Relaxed surfaces of AlFeIr2 (Fm-3m)

Miller indices refer to the conventional cell with roughly a = 6.0 Å. A slab's termination, or an adsorbate's site, needn't be the most stable one. Unless it was free, the lattice is the bulk crystal's, which may come from another functional.

A (110) slab (5 Al, 5 Fe and 10 Ir atoms, net moment 21.6 μB), relaxed in r2SCAN:
20
Lattice="4.2454 0 0 0 6.004 0 0 0 22.8109" pbc="T T F"
Al 0 0 7.065
Fe 0 3.002 7.096
Ir 2.123 1.513 7.278
Ir 2.123 4.491 7.278
Fe 2.123 0 9.259
Ir 0 1.498 9.303
Al 2.123 3.002 9.29
Ir 0 4.506 9.303
Al 0 0 11.405
Ir 2.123 1.503 11.405
Fe 0 3.002 11.405
Ir 2.123 4.501 11.405
Ir 0 1.498 13.508
Al 2.123 3.002 13.521
Ir 0 4.506 13.508
Fe 2.123 0 13.552
Ir 2.123 1.513 15.533
Ir 2.123 4.491 15.533
Al 0 0 15.746
Fe 0 3.002 15.715

A (331) slab (16 Al, 16 Fe and 32 Ir atoms, net moment 66.3 μB), relaxed in r2SCAN:
64
Lattice="4.2454 0 0 0 18.5055 0 0 0 25.3392" pbc="T T F"
Al 0 18.328 7.318
Ir 2.123 16.934 7.716
Fe 2.123 6.261 7.83
Ir 0 7.552 7.786
Fe 0 15.503 7.823
Ir 0 4.816 8.312
Ir 2.123 14.12 8.336
Al 2.123 3.333 8.418
Al 0 12.637 8.47
Ir 0 1.894 8.902
Fe 2.123 0.537 9.041
Ir 2.123 11.237 8.996
Fe 0 9.795 9.083
Ir 2.123 8.357 9.488
Ir 0 17.493 9.666
Al 0 6.813 10.001
Al 2.123 16.043 9.986
Ir 2.123 5.328 10.267
Ir 0 14.591 10.323
Fe 0 3.864 10.57
Fe 2.123 13.127 10.61
Ir 2.123 2.435 10.932
Ir 0 11.688 11.007
Al 0 0.968 11.267
Al 2.123 10.221 11.29
Ir 0 8.79 11.637
Ir 2.123 18.021 11.643
Fe 2.123 7.328 11.903
Fe 0 16.547 12.025
Ir 0 5.84 12.31
Ir 2.123 15.094 12.356
Al 2.123 4.385 12.649
Al 0 13.633 12.69
Ir 0 2.925 12.983
Ir 2.123 12.178 13.029
Fe 2.123 1.472 13.314
Fe 0 10.69 13.436
Ir 2.123 9.229 13.702
Ir 0 18.503 13.696
Al 0 7.798 14.049
Al 2.123 17.05 14.072
Ir 2.123 6.331 14.332
Ir 0 15.584 14.407
Fe 0 4.891 14.729
Fe 2.123 14.154 14.769
Ir 2.123 3.428 15.016
Ir 0 12.69 15.072
Al 2.123 11.206 15.338
Al 0 1.975 15.353
Ir 2.123 0.526 15.673
Ir 0 9.662 15.851
Ir 0 6.782 16.343
Fe 2.123 8.223 16.257
Fe 0 17.482 16.299
Ir 2.123 16.125 16.437
Al 2.123 5.381 16.869
Al 0 14.686 16.922
Ir 0 3.898 17.003
Ir 2.123 13.203 17.028
Fe 2.123 2.515 17.517
Fe 0 11.758 17.509
Ir 0 1.085 17.623
Ir 2.123 10.466 17.553
Al 2.123 18.196 18.021

A (111) slab (6 Al, 6 Fe and 12 Ir atoms, net moment 23.8 μB), relaxed in r2SCAN:
24
Lattice="4.2454 0 0 0 7.3533 0 0 0 24.7192" pbc="T T F"
Al 0 7.305 7.362
Ir 2.123 6.171 8.204
Ir 0 2.35 8.26
Fe 2.123 1.232 8.744
Fe 0 4.896 8.779
Ir 2.123 3.705 9.691
Ir 0 7.344 9.868
Al 0 2.477 10.67
Al 2.123 6.114 10.664
Ir 2.123 1.229 11.489
Ir 0 4.901 11.491
Fe 0 0 12.36
Fe 2.123 3.677 12.36
Ir 0 2.452 13.228
Ir 2.123 6.124 13.23
Al 0 4.877 14.049
Al 2.123 1.24 14.056
Ir 0 0.009 14.851
Ir 2.123 3.648 15.028
Fe 0 2.458 15.94
Fe 2.123 6.122 15.975
Ir 2.123 1.182 16.516
Ir 0 5.003 16.459
Al 0 0.049 17.357

A (211) slab (9 Al, 9 Fe and 18 Ir atoms, net moment 39.8 μB), relaxed in r2SCAN:
36
Lattice="4.2454 0 0 0 10.3992 0 0 0 24.1244" pbc="T T F"
Al 2.123 0.124 7.23
Fe 2.123 5.334 7.172
Ir 2.123 2.688 7.389
Ir 2.123 7.939 7.354
Fe 0 1.766 8.227
Al 0 6.983 8.241
Ir 0 4.42 8.301
Ir 0 9.648 8.4
Al 2.123 3.514 9.645
Ir 2.123 6.093 9.61
Fe 2.123 8.718 9.629
Ir 2.123 0.906 9.676
Al 0 -0.001 10.822
Ir 0 2.609 10.846
Fe 0 5.197 10.781
Ir 0 7.791 10.839
Ir 2.123 4.34 12.046
Fe 2.123 1.733 12.062
Al 2.123 6.933 12.062
Ir 2.123 9.525 12.078
Ir 0 0.857 13.278
Al 0 3.467 13.303
Ir 0 6.075 13.286
Fe 0 8.669 13.343
Ir 2.123 2.56 14.449
Fe 2.123 5.147 14.496
Ir 2.123 7.773 14.514
Al 2.123 10.352 14.48
Ir 0 4.218 15.724
Ir 0 9.446 15.823
Fe 0 1.7 15.897
Al 0 6.883 15.883
Ir 2.123 0.778 16.735
Ir 2.123 5.927 16.77
Al 2.123 3.342 16.895
Fe 2.123 8.532 16.952
